Relaxed structures from a DFT study of these cases:
- a 2-atom Ti cluster on α-cristobalite SiO2(101) with 4.9 single silanols per nm²
- a single Ti adatom on α-cristobalite SiO2(101) with 4.9 single silanols per nm²
- a 3-atom Ti cluster on α-cristobalite SiO2(101) with 4.9 single silanols per nm²
- a 4-atom Ti cluster on α-cristobalite SiO2(101) with 4.9 single silanols per nm²
- a 5-atom Ti cluster on α-cristobalite SiO2(101) with 4.9 single silanols per nm²
- a 6-atom Ti cluster on α-cristobalite SiO2(101) with 4.9 single silanols per nm²

They can include metastable forms and reference structures, such as a clean host or a free molecule. Learned potentials proposed many of the starting structures, and made any amorphous part.

A slab (H16O64Si32Ti2, net moment 2 μB), relaxed in r2SCAN+rVV10 with the first 40 atoms held:
114
Lattice="12.8567 0 0 -2.0524 12.6918 0 0 0 26.8" pbc="T T F"
H 7.08 2.814 2
H 3.353 5.987 2
H -0.375 9.16 2
H 8.755 12.333 2
H 1.73 0.184 2.474
H 10.859 3.357 2.474
H 7.132 6.53 2.474
H 3.405 9.703 2.474
O 5.86 1.102 3.332
O 2.133 4.275 3.332
O 11.262 7.448 3.332
O 7.535 10.621 3.332
Si 6.589 2.542 3.355
Si 2.862 5.715 3.355
Si -0.866 8.888 3.355
Si 8.264 12.061 3.355
Si 2.254 0.294 3.843
O 9.267 0.518 3.774
Si 11.383 3.467 3.843
O 5.539 3.691 3.774
Si 7.656 6.64 3.843
O 1.812 6.864 3.774
Si 3.929 9.813 3.843
O 10.941 10.037 3.774
O 0 2.816 3.898
O 9.129 5.989 3.898
O 5.402 9.162 3.898
O 1.675 12.335 3.898
Si 5.232 0.017 4.345
O 2.383 1.84 4.29
Si 1.505 3.19 4.345
O 11.512 5.013 4.29
Si 10.634 6.363 4.345
O 7.785 8.186 4.29
Si 6.907 9.536 4.345
O 4.058 11.359 4.29
O 7.806 2.578 4.414
O 4.078 5.75 4.414
O 0.351 8.923 4.414
O 9.48 12.096 4.414
Si 9.108 1.72 4.849
Si 1.648 8.074 4.847
O 10.407 2.679 4.861
Si 5.378 4.889 4.854
O 6.677 5.849 4.865
O 2.962 9.01 4.869
Si 10.775 11.237 4.851
O -0.773 12.185 4.865
O 5.284 0.616 5.84
O 1.549 3.83 5.823
O 10.676 7.004 5.823
O 6.901 10.158 5.836
O 8.943 1.141 6.342
O 10.53 10.654 6.335
O 5.184 4.309 6.351
O 1.411 7.571 6.371
O 0.179 2.071 7.206
O 9.232 5.305 7.2
O 1.878 11.547 7.245
Si 4.666 0.307 7.297
Si 0.922 3.507 7.271
Si 10.02 6.717 7.263
O 5.572 8.471 7.341
Si 6.316 9.923 7.319
O 3.595 1.475 7.625
O -0.126 4.681 7.64
O 9.001 7.908 7.631
O 5.282 11.088 7.719
Si 11.094 10.8 7.845
Si 9.458 1.346 7.865
Si 5.681 4.443 7.887
Si 1.899 7.664 7.898
O -0.282 10.158 7.912
O 3.396 7.073 8.036
O 10.931 0.723 8.076
O 7.176 3.88 8.08
O 9.585 2.914 8.241
Si 8.718 4.268 8.342
O 5.749 6.009 8.317
O -1.62 12.351 8.27
O 5.811 0.359 8.428
Si 12.48 1.055 8.352
O 2.098 3.523 8.378
O 11.192 6.7 8.38
Si 4.943 7.39 8.353
O 7.525 9.947 8.386
Si 1.191 10.619 8.387
O 2.014 9.182 8.526
O 8.414 0.591 8.817
Si 3.387 2.614 8.758
O 4.67 3.605 8.825
Si -0.373 5.813 8.768
O 0.916 6.804 8.848
Si 8.803 9.042 8.775
O 10.11 9.993 8.841
Si 5.115 12.257 8.856
O -0.162 1.763 9.804
O 8.906 4.972 9.8
O 1.236 11.42 9.785
O 4.927 8.016 9.885
H 0.727 1.686 10.178
O 3.031 1.903 10.174
H 9.782 4.885 10.198
O -0.725 5.12 10.194
O 8.435 8.342 10.192
H 3.311 0.982 10.276
H 8.76 7.45 10.349
H 5.759 8.256 10.316
O 5.072 11.685 10.35
H -0.378 4.235 10.355
H 1.621 10.871 10.568
H 4.388 11.026 10.653
Ti 3.008 8.774 10.761
Ti 2.918 9.735 12.45

A slab (H16O64Si32Ti2, net moment 2 μB), relaxed in PBEsol with the first 40 atoms held:
114
Lattice="12.8567 0 0 -2.0524 12.6918 0 0 0 26.8" pbc="T T F"
H 7.08 2.814 2
H 3.353 5.987 2
H -0.375 9.16 2
H 8.755 12.333 2
H 1.73 0.184 2.474
H 10.859 3.357 2.474
H 7.132 6.53 2.474
H 3.405 9.703 2.474
O 5.86 1.102 3.332
O 2.133 4.275 3.332
O 11.262 7.448 3.332
O 7.535 10.621 3.332
Si 6.589 2.542 3.355
Si 2.862 5.715 3.355
Si -0.866 8.888 3.355
Si 8.264 12.061 3.355
Si 2.254 0.294 3.843
O 9.267 0.518 3.774
Si 11.383 3.467 3.843
O 5.539 3.691 3.774
Si 7.656 6.64 3.843
O 1.812 6.864 3.774
Si 3.929 9.813 3.843
O 10.941 10.037 3.774
O 0 2.816 3.898
O 9.129 5.989 3.898
O 5.402 9.162 3.898
O 1.675 12.335 3.898
Si 5.232 0.017 4.345
O 2.383 1.84 4.29
Si 1.505 3.19 4.345
O 11.512 5.013 4.29
Si 10.634 6.363 4.345
O 7.785 8.186 4.29
Si 6.907 9.536 4.345
O 4.058 11.359 4.29
O 7.806 2.578 4.414
O 4.078 5.75 4.414
O 0.351 8.923 4.414
O 9.48 12.096 4.414
Si 9.112 1.718 4.866
O 10.415 2.679 4.883
Si 5.38 4.896 4.85
O 6.692 5.842 4.884
Si 1.666 8.062 4.885
O 2.95 9.044 4.875
Si 10.775 11.229 4.871
O -0.77 12.188 4.884
O 5.255 0.643 5.841
O 1.516 3.801 5.849
O 10.587 7.074 5.81
O 6.881 10.232 5.791
O 5.167 4.283 6.338
O 8.953 1.177 6.398
O 1.618 7.498 6.417
O 10.54 10.63 6.36
O 9.347 5.262 7.197
Si 4.604 0.428 7.299
O 0.188 2.071 7.343
Si 0.892 3.541 7.318
Si 9.972 6.785 7.283
Si 6.325 10.019 7.29
O 5.481 8.642 7.401
O 1.801 11.683 7.366
O 3.575 1.642 7.61
O 5.288 11.246 7.627
O -0.17 4.715 7.667
Si 5.707 4.538 7.843
O 8.787 7.763 7.82
Si 9.462 1.354 7.935
Si 11.023 10.716 7.913
Si 2.103 7.669 7.983
O -0.313 10.139 8.037
O 7.187 3.87 8.064
O 10.916 0.72 8.214
O 5.938 6.114 8.173
Si 8.733 4.262 8.306
O 11.227 6.841 8.319
O 7.606 10.184 8.253
O 5.774 0.54 8.427
O 9.603 2.915 8.368
O 2.073 3.646 8.435
O 3.585 7.134 8.364
O 2.082 9.249 8.407
Si 1.188 10.595 8.408
O -1.687 12.28 8.361
Si 12.486 1.024 8.469
Si -0.356 5.931 8.739
Si 5.144 7.671 8.723
Si 3.399 2.773 8.769
O 0.995 6.825 8.849
Si 5.049 12.357 8.764
O 8.391 0.631 8.924
O 4.683 3.772 8.853
O 10.088 9.837 8.888
Si 8.592 9.109 9.091
Ti 7.489 6.817 9.458
O 8.812 5.062 9.784
O 1.298 11.358 9.877
O -0.126 1.67 9.955
O 4.752 8.864 10.039
H 4.436 9.8 9.955
H 9.722 5.187 10.144
H 3.359 1.086 10.227
H 0.816 1.745 10.211
O 3.099 2.026 10.202
O -0.836 5.308 10.186
O 4.736 11.608 10.207
H -0.401 4.486 10.467
H 0.763 10.966 10.586
H 3.917 11.925 10.625
Ti 6.632 8.62 10.67
O 8.175 9.915 10.735
H 8.06 10.887 10.743

A slab (H16O64Si32Ti2, net moment 2 μB), relaxed in rev-vdW-DF2 with the first 40 atoms held:
114
Lattice="12.8567 0 0 -2.0524 12.6918 0 0 0 26.8" pbc="T T F"
H 7.08 2.814 2
H 3.353 5.987 2
H -0.375 9.16 2
H 8.755 12.333 2
H 1.73 0.184 2.474
H 10.859 3.357 2.474
H 7.132 6.53 2.474
H 3.405 9.703 2.474
O 5.86 1.102 3.332
O 2.133 4.275 3.332
O 11.262 7.448 3.332
O 7.535 10.621 3.332
Si 6.589 2.542 3.355
Si 2.862 5.715 3.355
Si -0.866 8.888 3.355
Si 8.264 12.061 3.355
Si 2.254 0.294 3.843
O 9.267 0.518 3.774
Si 11.383 3.467 3.843
O 5.539 3.691 3.774
Si 7.656 6.64 3.843
O 1.812 6.864 3.774
Si 3.929 9.813 3.843
O 10.941 10.037 3.774
O 0 2.816 3.898
O 9.129 5.989 3.898
O 5.402 9.162 3.898
O 1.675 12.335 3.898
Si 5.232 0.017 4.345
O 2.383 1.84 4.29
Si 1.505 3.19 4.345
O 11.512 5.013 4.29
Si 10.634 6.363 4.345
O 7.785 8.186 4.29
Si 6.907 9.536 4.345
O 4.058 11.359 4.29
O 7.806 2.578 4.414
O 4.078 5.75 4.414
O 0.351 8.923 4.414
O 9.48 12.096 4.414
Si 9.109 1.715 4.87
O 10.417 2.677 4.893
Si 5.379 4.894 4.852
O 6.694 5.841 4.892
Si 1.664 8.057 4.886
O 2.95 9.044 4.886
Si 10.774 11.226 4.88
O -0.769 12.189 4.894
O 5.212 0.656 5.844
O 1.536 3.816 5.844
O 10.604 7.083 5.812
O 6.881 10.256 5.783
O 5.159 4.271 6.337
O 8.93 1.159 6.397
O 1.609 7.437 6.396
O 10.544 10.615 6.369
O 9.39 5.254 7.203
Si 4.615 0.451 7.336
O 0.234 2.067 7.34
Si 0.92 3.548 7.317
Si 10 6.789 7.292
Si 6.335 10.029 7.287
O 5.509 8.634 7.38
O 1.83 11.695 7.432
O 3.578 1.652 7.705
O -0.159 4.712 7.664
O 5.285 11.236 7.657
Si 5.767 4.534 7.815
O 8.811 7.762 7.832
Si 9.499 1.313 7.917
Si 2.143 7.616 7.946
Si 11.075 10.697 7.912
O 7.235 3.819 7.989
O -0.267 10.087 8.001
O 10.963 0.66 8.106
O 6.037 6.108 8.134
O 7.63 10.188 8.239
Si 8.775 4.218 8.279
O 11.257 6.844 8.335
O 3.63 7.05 8.29
O 2.164 9.208 8.322
O -1.602 12.269 8.346
O 5.84 0.595 8.403
Si 12.519 0.99 8.431
O 9.664 2.88 8.352
O 2.102 3.67 8.435
Si 1.236 10.538 8.411
Si -0.326 5.925 8.748
Si 5.172 7.633 8.68
Si 3.447 2.838 8.815
Si 5.071 12.367 8.791
O 8.459 0.592 8.941
O 4.745 3.824 8.872
O 1.035 6.813 8.859
O 10.123 9.855 8.913
Si 8.618 9.146 9.115
Ti 7.533 6.851 9.491
O 8.79 5.009 9.774
O -0.189 1.634 9.939
H 4.225 9.645 9.902
O 1.349 11.172 9.93
O 4.698 8.79 10.008
H 9.674 5.097 10.195
O -0.779 5.281 10.2
O 4.731 11.662 10.246
H 0.699 1.565 10.332
O 3.215 2.172 10.3
H -0.349 4.447 10.453
H 0.862 10.707 10.628
H 3.868 11.925 10.611
Ti 6.599 8.665 10.673
O 8.146 9.983 10.744
H 8.018 10.953 10.738
H 3.724 2.553 11.03

A slab (H16O64Si32Ti2, net moment 2 μB), relaxed in PBEsol with the first 40 atoms held:
114
Lattice="12.8567 0 0 -2.0524 12.6918 0 0 0 26.8" pbc="T T F"
H 7.08 2.814 2
H 3.353 5.987 2
H -0.375 9.16 2
H 8.755 12.333 2
H 1.73 0.184 2.474
H 10.859 3.357 2.474
H 7.132 6.53 2.474
H 3.405 9.703 2.474
O 5.86 1.102 3.332
O 2.133 4.275 3.332
O 11.262 7.448 3.332
O 7.535 10.621 3.332
Si 6.589 2.542 3.355
Si 2.862 5.715 3.355
Si -0.866 8.888 3.355
Si 8.264 12.061 3.355
Si 2.254 0.294 3.843
O 9.267 0.518 3.774
Si 11.383 3.467 3.843
O 5.539 3.691 3.774
Si 7.656 6.64 3.843
O 1.812 6.864 3.774
Si 3.929 9.813 3.843
O 10.941 10.037 3.774
O 0 2.816 3.898
O 9.129 5.989 3.898
O 5.402 9.162 3.898
O 1.675 12.335 3.898
Si 5.232 0.017 4.345
O 2.383 1.84 4.29
Si 1.505 3.19 4.345
O 11.512 5.013 4.29
Si 10.634 6.363 4.345
O 7.785 8.186 4.29
Si 6.907 9.536 4.345
O 4.058 11.359 4.29
O 7.806 2.578 4.414
O 4.078 5.75 4.414
O 0.351 8.923 4.414
O 9.48 12.096 4.414
Si 9.106 1.715 4.871
O 10.41 2.677 4.878
Si 5.379 4.888 4.868
O 6.683 5.852 4.881
Si 1.648 8.063 4.863
O 2.963 9.011 4.883
Si 10.791 11.243 4.859
O -0.766 12.203 4.879
O 5.253 0.698 5.805
O 1.552 3.852 5.82
O 10.635 6.984 5.848
O 6.907 10.123 5.872
O 8.933 1.117 6.371
O 5.187 4.314 6.376
O 1.388 7.509 6.366
O 10.658 10.688 6.381
O 0.025 2.212 7.197
O 1.873 11.646 7.25
Si 4.62 0.426 7.264
Si 0.853 3.608 7.252
O 9.134 5.39 7.331
Si 9.986 6.766 7.314
Si 6.247 9.937 7.342
O 5.453 8.516 7.386
O 3.521 1.576 7.593
O -0.155 4.835 7.567
O 9.026 8.036 7.66
O 5.273 11.169 7.701
Si 9.402 1.357 7.917
Si 5.641 4.483 7.932
Si 1.884 7.68 7.904
Si -1.685 10.97 7.902
O 3.34 6.977 8.059
O 10.886 0.752 8.188
O 9.533 2.939 8.229
O 7.118 3.888 8.195
O -0.229 10.353 8.224
O 5.809 0.559 8.346
O 5.731 6.053 8.345
O 2.088 9.227 8.326
O -1.593 12.54 8.265
Si 12.424 1.197 8.391
O 2 3.601 8.401
O 11.146 6.781 8.449
Si 4.854 7.405 8.404
Si 8.665 4.29 8.451
O 7.42 9.917 8.5
Si 1.348 10.669 8.451
Si 3.299 2.691 8.757
Si -0.398 5.884 8.784
Si 8.855 9.191 8.773
Si 5.003 12.325 8.847
O 8.376 0.588 8.908
O 4.585 3.678 8.869
O 0.859 6.911 8.902
O 10.093 10.212 8.86
O -0.163 1.929 9.834
O 4.992 8.095 9.897
O 1.659 11.374 9.886
O 8.878 4.875 9.95
H 0.771 1.873 10.14
H 2.623 11.416 10.14
O 2.891 1.958 10.163
H -0.46 4.151 10.218
O -0.735 5.09 10.17
O 4.488 11.699 10.245
H 3.272 1.073 10.324
H 9.804 4.938 10.257
O 8.603 8.585 10.295
H 4.498 7.834 10.708
H 5.112 11.036 10.845
H 9.344 8.497 10.917
Ti 6.574 9.197 10.965
Ti 6.102 9.882 12.708

A slab (H16O64Si32Ti2, net moment 2 μB), relaxed in rev-vdW-DF2 with the first 40 atoms held:
114
Lattice="12.8567 0 0 -2.0524 12.6918 0 0 0 26.8" pbc="T T F"
H 7.08 2.814 2
H 3.353 5.987 2
H -0.375 9.16 2
H 8.755 12.333 2
H 1.73 0.184 2.474
H 10.859 3.357 2.474
H 7.132 6.53 2.474
H 3.405 9.703 2.474
O 5.86 1.102 3.332
O 2.133 4.275 3.332
O 11.262 7.448 3.332
O 7.535 10.621 3.332
Si 6.589 2.542 3.355
Si 2.862 5.715 3.355
Si -0.866 8.888 3.355
Si 8.264 12.061 3.355
Si 2.254 0.294 3.843
O 9.267 0.518 3.774
Si 11.383 3.467 3.843
O 5.539 3.691 3.774
Si 7.656 6.64 3.843
O 1.812 6.864 3.774
Si 3.929 9.813 3.843
O 10.941 10.037 3.774
O 0 2.816 3.898
O 9.129 5.989 3.898
O 5.402 9.162 3.898
O 1.675 12.335 3.898
Si 5.232 0.017 4.345
O 2.383 1.84 4.29
Si 1.505 3.19 4.345
O 11.512 5.013 4.29
Si 10.634 6.363 4.345
O 7.785 8.186 4.29
Si 6.907 9.536 4.345
O 4.058 11.359 4.29
O 7.806 2.578 4.414
O 4.078 5.75 4.414
O 0.351 8.923 4.414
O 9.48 12.096 4.414
Si 9.105 1.713 4.877
O 10.413 2.675 4.889
Si 5.377 4.885 4.871
O 6.685 5.851 4.892
Si 1.647 8.06 4.867
O 2.964 9.013 4.893
Si 10.788 11.239 4.865
O -0.765 12.201 4.889
O 5.252 0.698 5.812
O 1.543 3.856 5.825
O 10.649 6.997 5.844
O 6.911 10.14 5.868
O 8.915 1.11 6.375
O 5.169 4.291 6.371
O 1.389 7.475 6.362
O 10.635 10.659 6.377
O 0.062 2.183 7.222
Si 4.621 0.428 7.276
Si 0.861 3.601 7.269
O 9.189 5.351 7.315
Si 9.997 6.76 7.309
Si 6.254 9.937 7.341
O 1.87 11.646 7.266
O 5.472 8.504 7.37
O 3.525 1.583 7.618
O -0.17 4.811 7.604
O 8.998 8.004 7.648
O 5.259 11.154 7.713
Si 9.426 1.324 7.915
Si 5.673 4.461 7.913
Si 1.92 7.646 7.89
Si -1.676 10.913 7.895
O 3.376 6.929 8.03
O 10.907 0.686 8.132
O 7.151 3.834 8.121
O -0.217 10.266 8.166
O 9.582 2.906 8.253
O 5.797 6.037 8.313
O 2.145 9.202 8.289
O -1.556 12.485 8.265
O 5.811 0.551 8.366
Si 12.443 1.136 8.385
O 2.015 3.617 8.417
Si 8.689 4.253 8.427
O 11.159 6.803 8.448
Si 4.89 7.375 8.382
Si 1.351 10.618 8.43
O 7.429 9.92 8.498
Si 3.319 2.71 8.781
Si -0.391 5.896 8.8
Si 8.846 9.158 8.773
O 8.398 0.567 8.918
O 4.62 3.683 8.88
O 0.891 6.897 8.904
O 10.108 10.158 8.866
Si 5.011 12.318 8.86
O -0.207 1.841 9.853
O 8.827 4.86 9.932
O 4.999 8.047 9.895
O 1.598 11.285 9.899
H 0.699 1.772 10.218
O 2.926 2.003 10.208
O -0.741 5.144 10.211
H 2.54 11.326 10.196
H -0.429 4.227 10.321
H 9.726 4.915 10.305
O 8.599 8.522 10.288
O 4.512 11.703 10.273
H 3.378 1.174 10.445
H 4.446 7.754 10.652
H 9.352 8.386 10.887
H 5.115 11.07 10.867
Ti 6.577 9.117 11.074
Ti 6.128 9.831 12.827

A slab (H16O64Si32Ti3, net moment 2 μB), relaxed in r2SCAN+rVV10 with the first 40 atoms held:
115
Lattice="12.8567 0 0 -2.0524 12.6918 0 0 0 26.8" pbc="T T F"
H 7.08 2.814 2
H 3.353 5.987 2
H -0.375 9.16 2
H 8.755 12.333 2
H 1.73 0.184 2.474
H 10.859 3.357 2.474
H 7.132 6.53 2.474
H 3.405 9.703 2.474
O 5.86 1.102 3.332
O 2.133 4.275 3.332
O 11.262 7.448 3.332
O 7.535 10.621 3.332
Si 6.589 2.542 3.355
Si 2.862 5.715 3.355
Si -0.866 8.888 3.355
Si 8.264 12.061 3.355
Si 2.254 0.294 3.843
O 9.267 0.518 3.774
Si 11.383 3.467 3.843
O 5.539 3.691 3.774
Si 7.656 6.64 3.843
O 1.812 6.864 3.774
Si 3.929 9.813 3.843
O 10.941 10.037 3.774
O 0 2.816 3.898
O 9.129 5.989 3.898
O 5.402 9.162 3.898
O 1.675 12.335 3.898
Si 5.232 0.017 4.345
O 2.383 1.84 4.29
Si 1.505 3.19 4.345
O 11.512 5.013 4.29
Si 10.634 6.363 4.345
O 7.785 8.186 4.29
Si 6.907 9.536 4.345
O 4.058 11.359 4.29
O 7.806 2.578 4.414
O 4.078 5.75 4.414
O 0.351 8.923 4.414
O 9.48 12.096 4.414
Si 9.099 1.718 4.847
Si 5.373 4.895 4.833
Si 1.649 8.065 4.849
O 10.41 2.664 4.867
O 6.681 5.841 4.867
O 2.953 9.02 4.862
Si 10.781 11.239 4.856
O -0.774 12.196 4.862
O 5.28 0.674 5.817
O 10.693 6.97 5.841
O 6.95 10.172 5.825
O 1.535 3.781 5.858
O 8.839 1.129 6.325
O 5.104 4.304 6.308
O 1.468 7.477 6.34
O 10.619 10.677 6.362
O 5.6 8.42 7.225
O 1.867 11.602 7.187
Si 4.677 0.327 7.26
Si 0.937 3.592 7.346
O 9.399 5.249 7.309
Si 10.153 6.687 7.342
Si 6.345 9.855 7.281
O 0.214 2.15 7.429
O 3.603 1.474 7.674
O 7.231 3.796 7.75
O -0.023 4.796 7.746
O 9.081 7.861 7.69
O 5.29 11.014 7.672
O 10.915 0.62 7.84
Si 9.435 1.257 7.821
Si 5.772 4.457 7.766
Si 2.022 7.667 7.842
Si -1.719 10.847 7.889
O 3.499 7.023 8.014
O -0.231 10.244 8.07
O 5.888 5.995 8.22
O 2.178 9.231 8.235
O 9.564 2.804 8.276
Si 8.699 4.183 8.302
Si 5.043 7.368 8.326
Si 1.315 10.589 8.335
O -1.628 12.398 8.334
O 5.847 0.371 8.369
Si 12.374 1.045 8.398
O 2.203 3.6 8.429
O 7.522 9.869 8.384
O 11.31 6.741 8.454
Si 3.53 2.685 8.706
O 8.452 0.445 8.822
O 4.819 3.626 8.784
Si 8.851 9.031 8.778
O 10.124 10.025 8.839
Si 5.097 12.187 8.768
O 1.014 6.947 8.879
Si -0.385 5.727 9.095
H 11.179 3.614 9.471
O 11.223 4.512 9.84
O 8.52 4.761 9.805
O 5.2 8.004 9.818
O 1.515 11.292 9.794
O 12.172 1.615 9.894
H 2.421 11.299 10.132
H 9.392 4.849 10.22
H 6.076 7.916 10.215
O 8.494 8.428 10.249
O 4.705 11.553 10.217
O 3.239 2.215 10.262
H -0.077 2.301 10.308
H 3.088 1.284 10.467
H 5.184 10.769 10.5
H 9.132 7.83 10.645
Ti 1.88 4.026 10.7
Ti 1.269 6.519 10.84
Ti -0.372 4.705 11.408

A slab (H16O64Si32Ti3, net moment 2 μB), relaxed in r2SCAN+rVV10 with the first 40 atoms held:
115
Lattice="12.8567 0 0 -2.0524 12.6918 0 0 0 26.8" pbc="T T F"
H 7.08 2.814 2
H 3.353 5.987 2
H -0.375 9.16 2
H 8.755 12.333 2
H 1.73 0.184 2.474
H 10.859 3.357 2.474
H 7.132 6.53 2.474
H 3.405 9.703 2.474
O 5.86 1.102 3.332
O 2.133 4.275 3.332
O 11.262 7.448 3.332
O 7.535 10.621 3.332
Si 6.589 2.542 3.355
Si 2.862 5.715 3.355
Si -0.866 8.888 3.355
Si 8.264 12.061 3.355
Si 2.254 0.294 3.843
O 9.267 0.518 3.774
Si 11.383 3.467 3.843
O 5.539 3.691 3.774
Si 7.656 6.64 3.843
O 1.812 6.864 3.774
Si 3.929 9.813 3.843
O 10.941 10.037 3.774
O 0 2.816 3.898
O 9.129 5.989 3.898
O 5.402 9.162 3.898
O 1.675 12.335 3.898
Si 5.232 0.017 4.345
O 2.383 1.84 4.29
Si 1.505 3.19 4.345
O 11.512 5.013 4.29
Si 10.634 6.363 4.345
O 7.785 8.186 4.29
Si 6.907 9.536 4.345
O 4.058 11.359 4.29
O 7.806 2.578 4.414
O 4.078 5.75 4.414
O 0.351 8.923 4.414
O 9.48 12.096 4.414
Si 9.109 1.72 4.844
O 10.408 2.677 4.863
Si 5.38 4.896 4.856
O 6.68 5.85 4.862
Si 1.651 8.066 4.853
O 2.951 9.023 4.863
Si 10.771 11.231 4.858
O -0.775 12.184 4.865
O 1.567 3.824 5.824
O 10.579 7.056 5.805
O 6.963 10.209 5.795
O 5.251 0.602 5.856
O 8.934 1.131 6.336
O 10.526 10.653 6.349
O 5.212 4.348 6.371
O 1.469 7.499 6.357
O 0.14 2.14 7.231
O 9.191 5.388 7.247
O 5.484 8.546 7.204
Si 6.312 9.947 7.232
Si 4.593 0.374 7.308
Si 0.91 3.562 7.266
Si 9.976 6.815 7.286
O 1.712 11.678 7.327
O 5.264 11.162 7.531
O 3.631 1.62 7.648
O -0.118 4.747 7.602
O 9 7.985 7.803
Si 9.44 1.365 7.853
Si 5.699 4.56 7.904
Si 1.953 7.691 7.891
Si 11.013 10.848 7.877
O -0.388 10.159 8.048
O 10.907 0.745 8.11
O 3.447 7.13 8.114
O 9.55 2.932 8.202
O 7.168 3.948 8.161
O -1.618 12.415 8.228
O 5.799 6.124 8.306
O 11.236 6.75 8.292
O 2.011 9.252 8.315
Si 12.461 1.102 8.355
O 2.062 3.592 8.402
Si 8.726 4.313 8.364
Si 4.992 7.518 8.353
O 7.447 9.978 8.357
Si 1.126 10.598 8.383
O 5.745 0.34 8.46
Si -0.346 5.891 8.724
Si 5.091 12.263 8.695
O 8.374 0.598 8.805
Si 3.393 2.76 8.775
O 0.952 6.85 8.839
O 4.655 3.764 8.853
O 9.968 10.226 8.949
Si 8.796 8.946 9.163
O -0.19 1.747 9.836
O 9.034 4.932 9.843
O 5.249 8.277 9.796
O 1.278 11.302 9.852
H 9.767 6.975 10.13
O 5.043 11.454 10.147
H 0.707 1.701 10.194
O 3.047 2.071 10.21
H 9.894 4.691 10.21
O -0.735 5.207 10.153
O 9.856 7.93 10.283
H -0.221 4.446 10.439
H 5.88 7.836 10.428
Ti 6.835 9.995 10.373
H 4.171 11.114 10.391
H 3.544 1.286 10.459
H 0.693 10.984 10.549
Ti 9.177 11.011 10.879
Ti 8.636 8.741 11.668

A slab (H16O64Si32Ti3, net moment 2 μB), relaxed in r2SCAN+rVV10 with the first 40 atoms held:
115
Lattice="12.8567 0 0 -2.0524 12.6918 0 0 0 26.8" pbc="T T F"
H 7.08 2.814 2
H 3.353 5.987 2
H -0.375 9.16 2
H 8.755 12.333 2
H 1.73 0.184 2.474
H 10.859 3.357 2.474
H 7.132 6.53 2.474
H 3.405 9.703 2.474
O 5.86 1.102 3.332
O 2.133 4.275 3.332
O 11.262 7.448 3.332
O 7.535 10.621 3.332
Si 6.589 2.542 3.355
Si 2.862 5.715 3.355
Si -0.866 8.888 3.355
Si 8.264 12.061 3.355
Si 2.254 0.294 3.843
O 9.267 0.518 3.774
Si 11.383 3.467 3.843
O 5.539 3.691 3.774
Si 7.656 6.64 3.843
O 1.812 6.864 3.774
Si 3.929 9.813 3.843
O 10.941 10.037 3.774
O 0 2.816 3.898
O 9.129 5.989 3.898
O 5.402 9.162 3.898
O 1.675 12.335 3.898
Si 5.232 0.017 4.345
O 2.383 1.84 4.29
Si 1.505 3.19 4.345
O 11.512 5.013 4.29
Si 10.634 6.363 4.345
O 7.785 8.186 4.29
Si 6.907 9.536 4.345
O 4.058 11.359 4.29
O 7.806 2.578 4.414
O 4.078 5.75 4.414
O 0.351 8.923 4.414
O 9.48 12.096 4.414
Si 9.103 1.72 4.845
O 10.409 2.67 4.866
Si 5.378 4.892 4.854
O 6.682 5.845 4.865
Si 1.651 8.067 4.861
O 2.957 9.017 4.861
Si 10.776 11.237 4.853
O -0.777 12.192 4.866
O 5.234 0.688 5.802
O 1.553 3.8 5.841
O 10.686 7.007 5.821
O 6.913 10.182 5.827
O 8.882 1.135 6.333
O 10.544 10.666 6.344
O 5.198 4.322 6.363
O 1.477 7.514 6.371
O 9.377 5.237 7.222
O 5.614 8.41 7.244
O 1.87 11.597 7.223
Si 4.643 0.344 7.257
O 0.228 2.099 7.331
Si 0.978 3.532 7.32
Si 10.08 6.693 7.276
Si 6.333 9.861 7.295
O 3.597 1.506 7.679
O -0.057 4.71 7.693
O 9.008 7.834 7.661
Si 9.475 1.277 7.829
O 5.276 10.99 7.761
O 10.949 0.634 7.912
Si 5.766 4.476 7.87
Si 1.99 7.701 7.903
O -0.254 10.163 7.92
Si -1.732 10.781 7.853
O 7.257 3.894 8.024
O 3.472 7.078 8.081
O 5.904 0.41 8.266
O 9.612 2.822 8.272
Si 8.802 4.215 8.346
O 5.816 6.015 8.346
O -1.628 12.326 8.333
Si 12.454 1.017 8.352
O 2.178 3.568 8.412
O 11.255 6.738 8.383
Si 5.012 7.418 8.383
O 2.097 9.241 8.355
O 7.54 9.901 8.366
Si 1.239 10.622 8.382
O 8.499 0.454 8.822
Si 3.458 2.663 8.804
Si -0.292 5.882 8.787
Si 8.823 9.006 8.764
O 10.13 9.952 8.83
Si 5.113 12.251 8.765
O 4.822 3.581 8.858
O 0.985 6.862 8.857
O 12.538 1.726 9.819
O 8.968 4.896 9.816
O 5.192 8.142 9.835
O 1.28 11.369 9.779
H 9.856 4.852 10.196
O -0.673 5.221 10.227
H 6.091 8.137 10.191
O 8.434 8.352 10.204
O 3.406 2.054 10.291
H 4.736 10.644 10.291
O 4.851 11.609 10.283
H 8.838 7.509 10.432
H -0.19 4.432 10.489
H 12.387 1.177 10.59
Ti 3.558 0.167 10.954
Ti 5.358 2.269 11.068
Ti 5.847 0.121 11.752
H 2.147 12.355 12.582
H 5.994 1.757 12.721
